Relaxed structures: P6/mmm LaZn5(0001) on I4/mmm WSi2(110)

3 cells of LaZn5(0001) on 4 of WSi2(110), with [01-10] along [1-11]; the film is strained by −3.3% and −3.9% in the plane and +3.2% along its normal. The learned potential PET-MAD placed the film on the substrate, for up to three pairs of terminations. DFT then relaxed up to 6 Å on each side of the interface, with the rest of the substrate held and the rest of the film rigid, and the same atoms of each slab alone.

The interface (9 La, 48 Si, 24 W and 45 Zn atoms), relaxed in r2SCAN+rVV10:
126
Lattice="9.0159 0 0 -4.4626 7.834 0 0 0 38.4" pbc="T T F"
Si 3.411 0.643 7.098
Si 7.919 0.643 7.098
Si -1.134 3.282 7.098
Si 3.374 3.282 7.098
Si 1.18 4.56 7.098
Si 5.688 4.56 7.098
Si -3.365 7.199 7.098
Si 1.143 7.199 7.098
W 1.141 1.959 7.257
W 5.649 1.959 7.257
W -1.09 5.876 7.257
W 3.418 5.876 7.257
Si 2.262 1.307 9.382
Si 6.77 1.307 9.382
Si 0.017 2.612 9.38
Si 4.525 2.612 9.38
Si 0.03 5.224 9.382
Si 4.538 5.224 9.382
Si -2.215 6.529 9.38
Si 2.293 6.529 9.38
W 0.001 0.002 9.455
W 4.509 0.002 9.455
W -2.23 3.919 9.455
W 2.278 3.919 9.455
Si 3.393 0.648 11.659
Si 7.901 0.648 11.659
W 1.138 1.959 11.659
W 5.646 1.959 11.659
Si -1.117 3.269 11.659
Si 3.392 3.269 11.659
Si 1.162 4.565 11.659
Si 5.67 4.565 11.659
W -1.093 5.875 11.659
W 3.415 5.875 11.659
Si -3.348 7.186 11.659
Si 1.16 7.186 11.659
W 0.001 0.003 13.918
Si 2.254 1.312 13.919
Si 6.764 1.313 13.922
Si 0.024 2.608 13.921
Si 4.533 2.61 13.923
W -2.228 3.923 13.916
W 2.279 3.919 13.918
Si 0.023 5.23 13.925
Si 4.532 5.229 13.921
Si -2.206 6.525 13.925
Si 2.302 6.525 13.919
W 0.044 7.831 13.917
Si 3.392 0.665 16.186
Si 7.897 0.655 16.211
W 1.146 1.966 16.16
W 5.652 1.967 16.155
Si -1.112 3.272 16.197
Si 3.401 3.269 16.212
Si 1.159 4.57 16.191
Si 5.671 4.57 16.197
W -1.094 5.873 16.188
W 3.418 5.886 16.159
Si -3.341 7.185 16.191
Si 1.177 7.193 16.186
W 0.007 0 18.379
Si 0.022 2.617 18.422
W 2.274 3.922 18.38
W 6.773 3.896 18.414
Si 4.542 5.231 18.422
W 0.042 7.827 18.36
Si 2.254 1.278 18.479
Si 6.754 1.319 18.497
Si 4.544 2.603 18.496
Si 0.066 5.252 18.492
Si 2.273 6.507 18.479
Si -2.207 6.573 18.493
Zn 5.999 -0.001 20.628
Zn 3.774 1.292 20.628
Zn 8.209 1.348 20.59
Zn 1.51 2.499 20.563
Zn 3.854 3.881 20.589
Zn -0.642 3.963 20.588
Zn -2.973 5.317 20.59
Zn -0.708 6.534 20.619
Zn 3.705 6.463 20.563
Zn 3.059 2.537 22.693
Zn 0.033 2.604 22.691
La 6.064 2.671 22.651
La 1.554 5.174 22.68
Zn 4.529 5.232 22.691
Zn -1.425 5.297 22.699
La -3.007 7.825 22.681
Zn 2.973 7.827 22.693
Zn 4.519 0.011 22.768
Zn 6.015 0 24.847
Zn -0.747 1.311 24.822
Zn 3.769 1.306 24.847
Zn 1.527 2.594 24.824
Zn -0.705 3.925 24.816
Zn 3.792 3.913 24.822
Zn -2.974 5.244 24.816
Zn -0.71 6.527 24.847
Zn 3.781 6.524 24.824
La 1.508 0.001 26.976
Zn 4.514 0.005 26.977
Zn 0.022 2.617 26.977
Zn 3.022 2.606 26.975
La 6.031 2.612 26.976
Zn -1.471 5.217 26.975
La 1.538 5.224 26.976
Zn 4.545 5.228 26.977
Zn 3.052 7.828 26.975
Zn -0.745 1.311 29.137
Zn 3.766 1.309 29.135
Zn 1.521 2.61 29.135
Zn -0.727 3.92 29.135
Zn 3.778 3.922 29.137
Zn -2.972 5.221 29.135
Zn -0.715 6.533 29.137
Zn 3.796 6.532 29.135
Zn 1.551 7.832 29.135
La 1.509 0.003 31.314
Zn 4.522 0.011 31.285
Zn 0.029 2.622 31.285
Zn 3.022 2.608 31.289
La 6.032 2.615 31.314
Zn -1.471 5.219 31.289
La 1.54 5.226 31.314
Zn 4.552 5.233 31.285
Zn 3.052 7.831 31.289

The strained slab of P6/mmm LaZn5(0001) alone (9 La and 45 Zn atoms), relaxed in r2SCAN+rVV10:
54
Lattice="9.0159 0 0 -4.4626 7.834 0 0 0 24" pbc="T T F"
Zn 6.031 0.019 6.53
Zn -0.725 1.327 6.518
Zn 3.784 1.325 6.528
Zn 1.538 2.63 6.529
Zn -0.708 3.937 6.529
Zn 3.8 3.936 6.517
Zn -2.955 5.243 6.53
Zn -0.693 6.548 6.518
Zn 3.815 6.547 6.531
La 1.523 0.018 8.749
La 6.048 2.631 8.747
La 1.556 5.244 8.749
Zn 4.533 0.03 8.786
Zn 7.53 0.012 8.786
Zn 0.044 2.64 8.787
Zn 3.037 2.622 8.786
Zn -1.455 5.233 8.786
Zn 4.566 5.249 8.787
Zn 6.033 0.018 10.942
Zn -0.722 1.325 10.947
Zn 3.787 1.325 10.942
Zn 1.54 2.63 10.942
Zn -0.707 3.936 10.942
Zn 3.8 3.937 10.947
Zn -2.953 5.241 10.942
Zn -0.691 6.547 10.946
Zn 3.818 6.548 10.941
La 1.526 0.019 13.099
Zn 4.533 0.023 13.1
Zn 7.533 0.012 13.098
Zn 0.04 2.635 13.1
Zn 3.04 2.624 13.098
La 6.049 2.63 13.099
Zn -1.452 5.235 13.098
La 1.556 5.242 13.099
Zn 4.563 5.246 13.1
Zn 6.032 0.016 15.258
Zn -0.727 1.329 15.26
Zn 3.784 1.327 15.258
Zn 1.539 2.627 15.258
Zn -0.708 3.938 15.258
Zn 3.796 3.94 15.26
Zn -2.954 5.239 15.258
Zn 3.815 6.549 15.258
Zn -0.696 6.551 15.26
La 1.528 0.021 17.437
Zn 4.54 0.029 17.409
Zn 7.533 0.014 17.412
Zn 0.048 2.64 17.409
Zn 3.04 2.626 17.412
La 6.051 2.633 17.437
Zn -1.453 5.237 17.412
La 1.558 5.244 17.437
Zn 4.571 5.251 17.409

The interface (9 La, 48 Si, 24 W and 45 Zn atoms), relaxed in r2SCAN+rVV10:
126
Lattice="9.0159 0 0 -4.4626 7.834 0 0 0 38.4" pbc="T T F"
Si 3.411 0.643 6.931
Si 7.919 0.643 6.931
Si -1.134 3.282 6.931
Si 3.374 3.282 6.931
Si 1.18 4.56 6.931
Si 5.688 4.56 6.931
Si -3.365 7.199 6.931
Si 1.143 7.199 6.931
W 1.141 1.959 7.09
W 5.649 1.959 7.09
W -1.09 5.876 7.09
W 3.418 5.876 7.09
Si 2.262 1.307 9.215
Si 6.77 1.307 9.215
Si 0.017 2.612 9.213
Si 4.525 2.612 9.213
Si 0.03 5.224 9.215
Si 4.538 5.224 9.215
Si -2.215 6.529 9.213
Si 2.293 6.529 9.213
W 0.001 0.002 9.288
W 4.509 0.002 9.288
W -2.23 3.919 9.288
W 2.278 3.919 9.288
Si 3.393 0.648 11.492
Si 7.901 0.648 11.492
W 1.138 1.959 11.492
W 5.646 1.959 11.492
Si -1.117 3.269 11.492
Si 3.392 3.269 11.492
Si 1.162 4.565 11.492
Si 5.67 4.565 11.492
W -1.093 5.875 11.492
W 3.415 5.875 11.492
Si -3.348 7.186 11.492
Si 1.16 7.186 11.492
W 4.508 0 13.748
Si 6.766 1.307 13.737
W -2.231 3.917 13.748
W 2.276 3.917 13.735
Si -2.214 6.527 13.736
W 0 0 13.753
Si 2.252 1.31 13.765
Si 0.023 2.605 13.764
Si 4.531 2.606 13.758
Si 0.022 5.227 13.759
Si 4.529 5.228 13.764
Si 2.301 6.524 13.764
Si 3.38 0.646 16.047
Si 7.892 0.653 16.025
W 1.143 1.967 16.002
W 5.648 1.957 15.976
Si -1.112 3.257 16.048
Si 3.377 3.277 16.002
Si 1.176 4.556 16.002
Si 5.664 4.577 16.047
W -1.096 5.877 15.976
W 3.409 5.866 16.002
Si -3.34 7.181 16.026
Si 1.173 7.188 16.048
W 9.015 0 18.136
Si 4.52 2.613 18.084
Si 0.032 5.221 18.084
W 2.276 3.917 18.235
W 4.507 0 18.257
W -2.232 3.917 18.257
Si 2.254 1.303 18.414
Si 6.752 1.315 18.419
Si 0.017 2.604 18.413
Si 4.536 5.229 18.413
Si -2.2 6.518 18.42
Si 2.298 6.529 18.413
Zn 5.949 0.001 20.608
Zn 1.548 2.66 20.558
Zn 7.495 2.663 20.608
Zn -2.939 5.165 20.609
Zn 3.008 5.172 20.558
Zn -1.39 7.83 20.61
La 4.533 2.604 20.881
La 0.023 5.226 20.881
La -4.459 7.832 21.025
Zn 2.281 1.313 22.833
Zn 0.017 2.629 22.832
Zn 4.541 5.2 22.833
Zn 2.277 6.517 22.832
Zn 6.749 1.317 22.861
Zn -2.23 3.914 22.893
Zn 2.278 3.915 22.888
Zn -2.19 6.512 22.863
Zn 0.048 7.831 22.893
La -4.46 7.832 24.938
Zn 3.01 0.003 25.028
Zn -1.481 2.614 25.027
Zn 1.524 2.617 25.016
La 4.531 2.605 24.976
La 0.027 5.224 24.976
Zn 3.034 5.213 25.016
Zn 6.038 5.215 25.027
Zn 1.548 7.825 25.027
Zn 2.266 1.305 27.174
Zn 6.774 1.302 27.176
Zn 0.017 2.61 27.175
Zn -2.227 3.916 27.174
Zn 2.281 3.913 27.176
Zn 4.54 5.221 27.175
Zn -2.212 6.524 27.176
Zn 2.296 6.527 27.174
Zn 0.047 7.833 27.175
Zn 3.008 0.004 29.3
Zn -1.485 2.616 29.3
Zn 1.515 2.602 29.302
La 4.524 2.608 29.332
La 0.032 5.22 29.332
Zn 3.038 5.227 29.3
Zn 6.038 5.213 29.302
La -4.461 7.831 29.332
Zn 1.545 7.824 29.302
Zn 4.508 0 31.557
Zn 2.265 1.305 31.559
Zn 6.771 1.302 31.55
Zn 0.015 2.611 31.557
Zn -2.228 3.916 31.559
Zn 2.278 3.914 31.55
Zn 4.538 5.222 31.557
Zn -2.215 6.525 31.55
Zn 2.295 6.528 31.559

The strained slab of P6/mmm LaZn5(0001) alone (9 La and 45 Zn atoms), relaxed in r2SCAN+rVV10:
54
Lattice="9.0159 0 0 -4.4626 7.834 0 0 0 24" pbc="T T F"
Zn 3.017 0.002 6.529
Zn -1.476 2.613 6.529
Zn 1.519 2.596 6.529
Zn 3.047 5.225 6.528
Zn 6.042 5.207 6.529
Zn 1.549 7.819 6.529
La 4.529 2.605 6.577
La 0.037 5.216 6.577
La -4.456 7.827 6.577
Zn 2.268 1.299 8.726
Zn 6.776 1.299 8.732
Zn 0.021 2.605 8.726
Zn -2.225 3.91 8.726
Zn 2.283 3.91 8.732
Zn 4.544 5.216 8.726
Zn -2.21 6.521 8.732
Zn 2.298 6.522 8.726
Zn 0.052 7.827 8.726
Zn -1.482 2.603 10.899
Zn 1.524 2.606 10.899
La 4.529 2.604 10.853
Zn -2.968 5.217 10.899
La 0.037 5.215 10.853
Zn 3.041 5.214 10.899
La -4.456 7.827 10.854
Zn -1.452 7.825 10.899
Zn 1.555 7.828 10.899
Zn 2.269 1.3 13.048
Zn 0.021 2.605 13.049
Zn -2.224 3.911 13.048
Zn 4.544 5.216 13.049
Zn 2.299 6.522 13.048
Zn 0.051 7.828 13.049
Zn 6.777 1.296 13.051
Zn 2.285 3.908 13.051
Zn -2.208 6.519 13.051
Zn 3.011 -0.001 15.175
Zn -1.481 2.611 15.175
Zn 1.518 2.596 15.176
La 4.528 2.603 15.207
La 0.035 5.215 15.207
Zn 3.042 5.222 15.175
Zn 6.041 5.208 15.176
La -4.458 7.826 15.207
Zn 1.548 7.819 15.176
Zn 2.269 1.3 17.434
Zn 6.774 1.297 17.425
Zn 0.019 2.606 17.432
Zn -2.224 3.911 17.434
Zn 2.281 3.909 17.425
Zn 4.542 5.217 17.432
Zn -2.212 6.52 17.425
Zn 2.299 6.523 17.434
Zn 0.049 7.829 17.432
